Relaxed structures: amorphous Ga26Ge20Se54

A learned potential made each cell by melting and quenching, and DFT then relaxed it at 0 K.

A cell of the glass, with its volume free (Ga26Ge20Se54), relaxed in r2SCAN+rVV10:
100
Lattice="13.7886 0 0 0 13.7886 0 0 0 13.7886" pbc="T T T"
Se 2.624 10.443 0.058
Se 11.146 4.517 0.195
Ga 13.204 13.406 0.181
Se 0.844 1.487 0.298
Ge 12.651 9.662 0.433
Se 8.354 8.737 0.471
Se 10.824 0.291 0.831
Se 3.813 6.813 0.867
Se 13.702 7.635 1.318
Ge 8.626 10.984 1.65
Se 13.142 11.541 1.937
Se 7.45 5.048 1.996
Ga 5.715 13.589 2.039
Se 6.149 11.184 2.096
Se 7.633 1.167 2.207
Se 4.052 3.199 2.287
Ga 9.894 4.925 2.251
Ga 1.706 10.682 2.283
Se 0.472 4.341 2.375
Ga 2.677 5.375 2.362
Ga 6.419 3.071 2.951
Se 10.429 7.142 3.086
Ga 11.135 0.973 3.182
Ga 1.301 8.541 3.347
Se 13.546 0.669 3.533
Se 10.557 3.255 3.929
Ge 2.936 11.846 4.098
Se 4.395 13.736 4.092
Ge 1.324 2.575 4.192
Ge 8.203 7.126 4.296
Se 10.047 13.015 4.358
Ga 13.759 5.635 4.496
Se 2.338 6.626 4.475
Se 4.38 9.877 4.677
Ge 6.398 11.482 4.654
Se 13.379 9.188 4.99
Se 8.368 9.522 5.145
Ge 12.976 12.611 5.205
Se 6.456 2.727 5.27
Ge 11.909 7.101 5.41
Ga 8.794 3.35 5.72
Se 13.653 3.631 5.908
Se 1.75 12.3 6.166
Se 9.023 5.684 6.339
Ge 4.766 4.272 6.42
Ga 10.191 0.044 6.584
Se 3.201 2.316 6.892
Se 5.791 7.331 6.95
Ga 0.776 10.168 6.926
Ga 4.452 9.377 7.053
Ge 10.854 9.977 7.071
Se 12.571 0.341 7.183
Ga 7.584 8.935 7.367
Se 8.921 1.81 7.479
Ga 1.467 3.778 7.825
Se 2.399 8.686 8.02
Se 6.131 10.851 8.009
Se 9.569 11.961 8.037
Se 12.77 6.491 8.226
Ga 10.405 6.248 8.338
Se 6.361 4.061 8.469
Se 12.917 10.377 8.677
Ge 5.057 1.83 8.763
Se 9.477 8.515 8.795
Ga 5.142 6.082 9.044
Ge 11.387 2.707 9.144
Se 2.851 5.365 9.204
Ge 11.814 12.654 9.158
Ge 13.333 4.345 9.317
Se 3.332 12.556 9.505
Se 9.767 4.512 9.923
Se 7 0.16 10.125
Se 1.377 1.564 10.106
Ga 5.557 12.077 10.184
Ga 3.466 3.064 10.29
Ge 3.215 9.477 10.411
Se 5.029 7.648 10.91
Se 11.765 1.538 11.378
Se 1.197 8.187 11.425
Ge 7.292 8.786 11.47
Se 13.779 4.859 11.646
Ge 2.369 13.556 11.611
Se 11.304 7.646 11.741
Se 13.712 12.42 11.724
Se 9.945 11.211 11.833
Ga 0.185 2.513 12.01
Ga 9.967 5.708 12.08
Se 7.594 6.02 12.201
Se 8.33 2.472 12.329
Se 6.016 10.846 12.281
Ga 7.194 0.337 12.502
Se 3.079 3.93 12.53
Ga 0.499 10.261 12.524
Ge 10.408 9.276 13.192
Ge 8.123 11.993 13.208
Ga 10.533 2.28 13.274
Ga 7.05 4.128 13.549
Se 4.913 0.572 13.562
Ge 4.83 3.061 13.757
Ga 2.008 7.995 13.757

A cell of the glass, with its volume free (Ga26Ge20Se54), relaxed in r2SCAN+rVV10:
100
Lattice="13.741 0 0 0 13.741 0 0 0 13.741" pbc="T T T"
Ga 0.007 10.669 0.004
Ga 12.777 2.807 0.115
Se 4.432 6.058 0.067
Se 1.224 3.924 0.353
Se 8.775 10.773 0.391
Ge 11.858 13.391 0.619
Se 8.875 2.962 0.683
Ge 13.731 6.154 0.671
Se 12.338 8.827 0.767
Se 5.338 11.944 0.753
Se 2.974 1.149 0.931
Ge 6.505 2.651 1.169
Ge 9.765 5.248 1.449
Se 0.42 12.451 1.499
Ga 5.166 4.596 1.882
Se 2.335 7.745 1.862
Ga 10.484 9.97 1.901
Se 6.046 8.574 2.049
Ge 7.145 10.912 2.21
Se 12.219 1.676 2.273
Ga 4.294 13.476 2.361
Ga 9.84 1.892 2.72
Ge 1.062 3.385 2.803
Ge 2.46 9.994 2.804
Ge 6.372 0.922 2.927
Se 8.49 13.658 2.984
Se 7.137 5.295 3.238
Se 13.416 5.482 3.239
Se 10.006 8.086 3.345
Se 11.005 11.756 3.435
Se 3.381 4.534 3.523
Ga 7.721 7.65 3.533
Ge 1.829 6.607 3.903
Ge 13.402 12.058 3.901
Se 0.242 9.551 4.085
Se 2.875 13.187 4.28
Se 10.046 3.281 4.63
Se 4.165 9.506 4.694
Se 5.98 2.036 5.02
Ga 7.762 3.611 5.019
Ga 9.769 10.508 5.508
Ge 3.034 2.705 5.678
Ga 3.599 11.543 5.826
Se 7.075 7.886 5.911
Se 0.544 3.748 5.97
Ge 3.757 7.357 5.979
Se 12.466 0.43 6.434
Se 11.072 6.679 6.387
Ga 0.338 9.825 6.452
Se 8.742 13.408 6.671
Ga 8.805 6.591 7.091
Se 5.649 11.981 7.2
Se 7.738 4.403 7.323
Se 1.495 7.67 7.27
Se 12.008 10.422 7.454
Se 2.007 11.158 7.542
Ge 10.442 1.038 7.649
Ga 0.236 1.978 7.569
Se 3.781 4.463 7.556
Ga 6.459 9.719 7.59
Se 2.404 0.865 7.8
Ga 1.385 5.169 7.813
Ga 9.884 3.396 8.273
Se 4.872 8.104 8.343
Ge 11.312 5.406 8.406
Ge 13.002 12.468 8.501
Se 8.593 9.875 8.652
Se 5.911 1.508 8.832
Ga 8.888 12.266 8.755
Ga 3.645 2.502 8.978
Ge 2.652 8.962 9.216
Se 9.562 6.84 9.542
Ga 5.48 12.923 9.531
Ge 13.459 4.943 9.584
Se 13.041 2.595 9.661
Se 10.837 13.396 9.657
Se 6.168 4.947 10.343
Ga 0.601 10.47 10.493
Se 2.662 6.527 10.559
Se 13.077 8.123 10.576
Ga 6.886 2.658 10.744
Se 9.275 3.074 10.769
Se 7.476 12.531 10.803
Ga 8.478 5.384 11.135
Se 3.579 12.732 11.067
Se 2.938 2.887 11.268
Ge 8.156 10.083 11.45
Ga 4.145 5.017 11.653
Ge 0.426 6.192 11.672
Se 5.727 9.163 11.809
Se 12.219 11.38 11.984
Ge 11.27 9.031 12.115
Se 12.81 0.929 12.479
Ga 3.954 1.019 12.547
Ga 4.085 10.859 12.725
Se 6.351 1.398 12.769
Se 2.01 9.655 12.763
Se 8.562 6.662 13.213
Se 11.578 4.903 13.372
Ga 6.354 7.585 13.613

A cell of the glass, with its volume free (Ga26Ge20Se54), relaxed in r2SCAN+rVV10:
100
Lattice="13.7662 0 0 0 13.7662 0 0 0 13.7662" pbc="T T T"
Se 11.521 12.039 0.174
Se 3.815 1.79 0.332
Se 10.233 8.219 0.299
Se 4.203 5.825 0.439
Ge 2.149 9.464 0.441
Se 10.742 1.933 0.465
Se 13.732 6.307 0.973
Ge 1.148 3.475 1.313
Se 0.627 0.856 1.414
Se 6.16 13.077 1.449
Ga 4.716 3.769 1.53
Ge 11.689 5.38 1.811
Ge 3.581 13.55 1.929
Se 5.016 9.378 2.022
Se 7.002 3.118 2.232
Ge 12.108 1.203 2.542
Ge 3.336 6.367 2.64
Se 7.618 6.555 2.732
Se 8.759 10.814 2.79
Ga 6.354 11.127 2.835
Se 12.909 3.548 2.939
Ga 0.97 7.244 2.979
Se 0.358 9.646 2.952
Ga 6.517 0.953 3.218
Se 3.006 4.052 3.309
Ge 5.469 7.456 3.398
Se 4.24 1.2 4.062
Ga 11.367 6.043 4.141
Ga 7.536 4.635 4.247
Ge 8.419 8.851 4.479
Ga 12.459 9.947 4.717
Se 11.609 12.25 4.69
Ge 10.521 1.962 4.808
Ga 9.126 12.131 4.82
Se 1.687 12.425 4.837
Se 8.209 0.631 4.901
Ge 2.128 10.008 4.855
Se 0.017 6.111 5.005
Se 10.758 8.243 5.002
Se 5.789 11.818 5.133
Se 9.798 4.44 5.261
Se 0.559 1.9 5.478
Ga 3.817 13.101 5.541
Se 5.933 3.823 5.823
Ge 5.758 7.882 5.801
Se 3.566 7.053 6.132
Se 0.179 9.8 6.605
Ga 6.383 10.037 6.667
Se 8.754 10.572 6.654
Se 7.73 6.953 6.829
Ga 11.993 13.216 6.96
Se 10.543 1.338 7.148
Ge 0.078 3.773 7.082
Ga 13.624 7.465 7.132
Ge 0.374 0.477 7.348
Ga 6.729 4.98 7.743
Se 4.398 0.01 7.864
Se 2.612 3.686 7.858
Ga 3.309 5.979 8.232
Se 11.54 7.042 8.168
Se 11.488 11.444 8.575
Se 7.802 13.519 8.798
Ga 2.188 13.565 8.79
Se 8.429 3.626 8.916
Se 5.428 9.968 8.906
Se 13.219 2.16 9.014
Se 1.583 7.491 8.963
Ge 12.643 5.282 9.413
Se 1.696 11.254 9.411
Ga 5.804 12.323 9.381
Se 5.31 5.902 9.604
Ga 9.707 12.436 9.881
Ga 1.518 3.09 9.967
Se 8.906 7.466 10.224
Ga 6.489 8.012 10.265
Se 5.371 2.538 10.446
Ga 13.224 11.591 10.383
Ge 7.653 1.816 10.598
Ga 9.031 5.08 10.731
Ge 0.483 6.379 10.928
Se 2.028 0.899 10.984
Se 10.66 0.525 11.09
Se 12.552 9.357 11.107
Se 11.236 4.324 11.32
Se 8.825 10.984 11.566
Ga 2.862 11.151 11.564
Se 1.937 4.65 11.688
Se 5.036 12.396 11.696
Ga 4.303 0.983 11.82
Se 3.098 8.793 11.878
Ge 12.698 13.28 12.139
Ge 0.568 8.3 12.556
Se 6.283 8.459 12.569
Ga 8.433 7.481 12.709
Ga 10.787 10.058 12.673
Se 8.121 4.978 13.022
Ge 9.399 13.305 13.094
Ge 13.229 1.81 13.162
Se 1.651 11.783 13.491
Ga 10.441 4.37 13.669

A cell of the glass, with its volume free (Ga26Ge20Se54), relaxed in r2SCAN+rVV10:
100
Lattice="13.766 0 0 0 13.766 0 0 0 13.766" pbc="T T T"
Ga 12.302 12.003 0.143
Se 11.432 9.708 0.151
Se 2.278 4.822 0.387
Ge 13.63 4.167 0.466
Ga 13.329 8.017 0.54
Se 8.839 7.133 0.649
Se 6.087 4.022 0.972
Ga 2.41 12.426 1.34
Se 10.052 3.26 1.361
Ga 10.681 5.687 1.407
Se 7.98 10.941 1.523
Se 5.002 7.82 1.635
Ga 9.172 13.055 1.55
Ga 6.829 6.166 1.728
Ga 9.643 9.22 1.717
Se 7.089 0.57 1.843
Ga 0.494 0.967 1.996
Se 2.96 1.009 2.021
Se 3.884 10.778 1.974
Ga 3.181 6.275 2.137
Se 0.042 12.308 2.07
Ge 7.674 2.952 2.335
Ga 0 4.45 2.986
Ge 13.216 8.099 2.99
Ga 10.903 2.022 3.379
Se 11.866 6.024 3.546
Se 10.447 13.454 3.562
Se 1.783 7.601 3.694
Se 3.811 4.642 3.842
Se 13.267 2.152 3.867
Se 7.761 5.981 3.876
Se 10.027 8.806 4.016
Ge 12.219 10.111 4.3
Ge 8.194 10.804 4.297
Ga 4.45 11.169 4.281
Ge 7.506 13.549 4.316
Se 6.148 9.54 4.676
Ge 7.766 2.271 4.752
Ge 1.619 5.358 4.809
Se 4.958 13.494 4.934
Ga 5.908 5.252 5.106
Se 9.949 3.238 5.284
Se 2.342 10.777 5.391
Se 6.102 3.097 6.137
Se 0.671 0.016 6.282
Se 13.01 9.033 6.355
Se 9.896 6.628 6.949
Ge 3.514 8.154 6.86
Se 5.718 6.65 7.047
Se 1.789 6.219 7.132
Se 8.911 10.013 7.15
Ge 2.445 12.422 7.075
Se 12.817 3.572 7.422
Ge 4.797 13.284 7.386
Ge 10.704 2.026 7.477
Ga 7.814 7.805 7.564
Ga 11.066 8.739 7.585
Ga 0.675 1.826 7.812
Se 2.974 2.636 7.919
Se 8.231 0.036 8.119
Se 5.611 11.002 8.143
Se 11.795 12.289 8.469
Se 8.959 3.659 8.586
Ge 6.161 1.243 8.725
Ga 7.957 11.543 8.834
Ge 3.006 4.933 8.974
Se 1.74 11.204 9.054
Ge 10.234 5.699 9.184
Se 3.368 8.082 9.34
Ga 12.304 4.469 9.703
Ga 3.98 10.293 9.839
Ga 13.701 12.719 9.807
Ge 3.076 0.929 9.872
Se 7.294 7.924 9.923
Se 11.642 8.53 9.887
Ge 6.209 5.613 10.082
Se 0.521 1.226 10.187
Ga 11.216 10.828 10.285
Se 0.968 4.745 10.547
Ga 5.732 0.198 11.014
Ga 9.048 3.185 10.988
Ge 9.809 13.739 10.951
Ge 9.377 7.049 11.148
Se 8.885 11.273 11.083
Se 11.395 2.985 11.413
Se 4.064 2.309 11.77
Se 13.183 11.353 11.751
Se 7.859 5.025 11.948
Se 5.234 10.227 11.94
Se 7.919 1.261 11.971
Ga 2.144 6.173 12.106
Se 4.593 6.231 12.077
Se 2.663 12.637 12.681
Se 1.608 8.444 12.794
Ga 4.163 8.383 13.137
Ge 5.18 12.507 13.091
Se 12.136 6.189 13.242
Ga 2.585 1.235 13.336
Se 0.192 1.589 13.469
Se 10.67 13.698 13.564

A cell of the glass, with its volume free (Ga26Ge20Se54), relaxed in r2SCAN+rVV10:
100
Lattice="13.7205 0 0 0 13.7205 0 0 0 13.7205" pbc="T T T"
Se 6.292 4.286 0.004
Se 10.313 5.661 0.152
Ga 13.188 2.332 0.384
Ge 0.048 5.59 0.674
Se 1.428 1.091 0.82
Se 2.588 5.004 0.806
Se 13.3 11.458 0.924
Ge 4.905 8.141 1.155
Se 9.086 12.156 1.269
Ga 0.872 9.443 1.381
Ge 4.828 10.721 1.481
Ga 10.28 0.529 1.649
Se 5.038 1.253 1.718
Ga 2.878 2.739 1.691
Se 7.382 7.651 1.688
Ga 6.683 3.1 1.992
Ga 10.467 4.302 2.169
Ga 11.239 11.31 2.231
Se 12.825 3.789 2.362
Se 9.078 2.389 2.607
Ge 3.994 6.137 2.616
Se 2.747 9.936 2.749
Se 0.002 7.62 2.771
Se 10.51 9.298 3.27
Se 11.625 13.306 3.581
Ga 7.197 6.21 3.7
Se 6.641 10.663 3.734
Se 2.185 12.949 3.805
Ga 4.02 0.886 3.921
Ge 2.228 7.563 3.89
Se 9.71 5.884 3.961
Se 2.734 2.896 4.143
Se 6.252 4.053 4.065
Ge 0.666 1.272 4.195
Ge 12.27 8.412 4.743
Se 8.21 0.194 5.033
Se 13.598 10.513 5.094
Se 1.133 5.521 5.404
Ga 10.129 12.356 5.365
Se 5.952 7.053 5.57
Ge 9.233 9.972 5.55
Ga 6.597 12.247 5.551
Ga 6.05 9.377 5.657
Ga 1.656 8.914 5.875
Se 11.863 3.517 6.031
Ga 9.761 4.599 6.031
Se 4.794 0.098 6.121
Ge 2.866 12.288 6.091
Se 3.72 10.094 6.422
Se 0.771 1.031 6.853
Se 8.043 3.13 6.944
Ga 13.043 5.414 7.009
Se 4.279 3.417 7.181
Ga 2.563 5.032 7.24
Ga 8.81 0.869 7.311
Se 7.003 10.795 7.389
Ge 10.939 9.541 7.536
Se 10.932 13.484 7.508
Ge 13.233 10.659 7.677
Se 9.246 6.296 7.757
Ge 1.231 12.598 7.969
Ge 11.631 7.154 8.063
Se 0.77 8.593 8.116
Ge 12.473 1.816 8.18
Se 0.68 4.35 8.761
Se 3.689 6.663 8.759
Ga 8.676 4.261 8.998
Se 7.691 0.031 9.269
Ga 4.678 4.472 9.255
Se 9.575 9.994 9.449
Ge 2.488 1.854 9.517
Se 3.815 10.473 9.991
Se 10.484 3.225 10.155
Se 6.743 4.026 10.419
Ge 1.855 5.873 10.485
Se 11.931 6.948 10.546
Se 12.764 11.532 10.527
Se 0.284 1.19 10.552
Ge 1.281 12.67 10.639
Ge 6.146 9.037 10.736
Ga 6.599 1.566 10.801
Ge 9.741 0.479 11.004
Se 3.192 3.808 11.09
Ga 9.982 8.326 11.079
Se 4.398 0.75 11.342
Se 7.977 7.041 11.435
Ga 4.709 12.101 11.584
Ga 11.312 4.809 11.735
Ga 2.952 9.576 12.071
Se 13.513 4.008 12.343
Se 4.567 7.755 12.39
Ga 12.748 10.309 12.525
Se 6.745 10.903 12.465
Ge 9.176 11.791 12.459
Se 8.056 1.149 12.638
Se 0.803 8.544 12.775
Se 10.5 9.518 13.109
Se 11.567 0.76 13.407
Se 3.117 11.588 13.379
Ga 7.885 6.032 13.633

A cell of the glass, with its volume free (Ga26Ge20Se54), relaxed in r2SCAN+rVV10:
100
Lattice="13.7902 0 0 0 13.7902 0 0 0 13.7902" pbc="T T T"
Se 3.652 8.556 0.125
Se 3.927 12.35 0.087
Ga 4.75 6.417 0.294
Se 10.942 11.929 0.255
Ge 11.821 0.471 0.515
Se 0.586 0.189 0.636
Ge 11.711 7.567 0.743
Ga 7.976 8.833 0.768
Se 7.073 6.497 0.934
Se 0.729 9.917 0.915
Ge 5.138 10.385 0.969
Se 8.213 1.145 1.141
Ge 12.182 10.164 1.405
Se 3.445 4.929 1.616
Ge 8.597 12.162 1.702
Ge 5.31 3.251 2.328
Se 3.374 1.657 2.4
Ge 0.176 6.065 2.462
Ga 4.153 13.195 2.451
Se 12.777 3.923 2.553
Ga 9.456 2.032 2.936
Se 8.392 9.691 2.92
Se 11.591 0.851 3.115
Se 9.055 4.478 3.203
Se 6.375 12.887 3.282
Ge 5.96 10.432 3.502
Se 12.161 10.998 3.7
Se 2.6 11.907 3.676
Ge 10.342 12.546 3.659
Se 12.146 7.353 3.936
Ga 11.317 5.073 3.953
Ga 3.6 5.761 3.987
Se 4.498 7.9 4.041
Se 1.318 5.355 4.73
Se 4.924 3.914 4.83
Ge 3.031 2.192 4.942
Se 8.29 1.478 5.043
Ga 8.775 3.771 5.538
Se 1.185 9.411 5.493
Ga 0.145 7.25 5.606
Ga 3.35 12.481 5.837
Se 9.243 8.302 5.875
Ga 9.874 13.485 5.911
Ge 12.759 2.441 5.989
Se 4.745 0.661 6.15
Ga 3.449 8.627 6.066
Se 11.006 4.572 6.356
Se 4.817 10.621 6.622
Se 7.395 5.17 6.824
Se 8.271 12.026 7.117
Se 1.322 12.679 7.224
Ge 9.385 6.42 7.295
Se 11.884 11.023 7.369
Se 11.519 0.773 7.477
Se 0.794 2.887 7.477
Ga 9.739 9.976 7.512
Se 3.659 6.853 7.666
Ga 0.064 9.663 7.746
Se 13.296 7.234 7.984
Ga 4.064 1.11 8.512
Ga 1.667 0.916 8.559
Se 8.153 1.902 8.561
Se 4.811 3.491 8.869
Ge 6.988 7.931 8.878
Ga 4.218 10.941 8.94
Ga 1.738 6.891 9.025
Ge 1.752 10.868 9.103
Ga 7.657 13.275 9.16
Ge 10.453 1.835 9.505
Se 11.368 4.039 9.67
Ge 10.204 6.794 9.669
Se 9.05 9.154 9.683
Se 5.268 13.134 9.775
Ge 11.43 12.353 9.888
Ga 6.907 3.374 10.082
Se 1.29 4.812 10.234
Se 7.903 5.876 10.434
Se 5.58 9.486 10.38
Se 0.209 0.402 10.499
Se 1.675 8.53 10.811
Ga 3.431 3.912 10.863
Se 8.934 12.534 11.041
Se 12.505 10.607 11.203
Ge 0.786 11.829 11.163
Ga 3.892 8.156 11.48
Ge 10.546 0.56 11.652
Se 4.743 5.871 11.705
Ga 11.842 4.539 11.991
Se 12.689 6.836 12.119
Se 3.415 2.072 12.34
Se 6.717 2.816 12.312
Ga 1.115 1.584 12.471
Ge 1.125 5.77 12.639
Ga 8.955 2.121 12.831
Ga 8.555 6.04 12.821
Se 9.774 8.186 13.056
Se 13.681 3.536 13.208
Se 6.944 10.485 13.23
Se 10.044 4.294 13.577
Ga 1.473 11.861 13.597
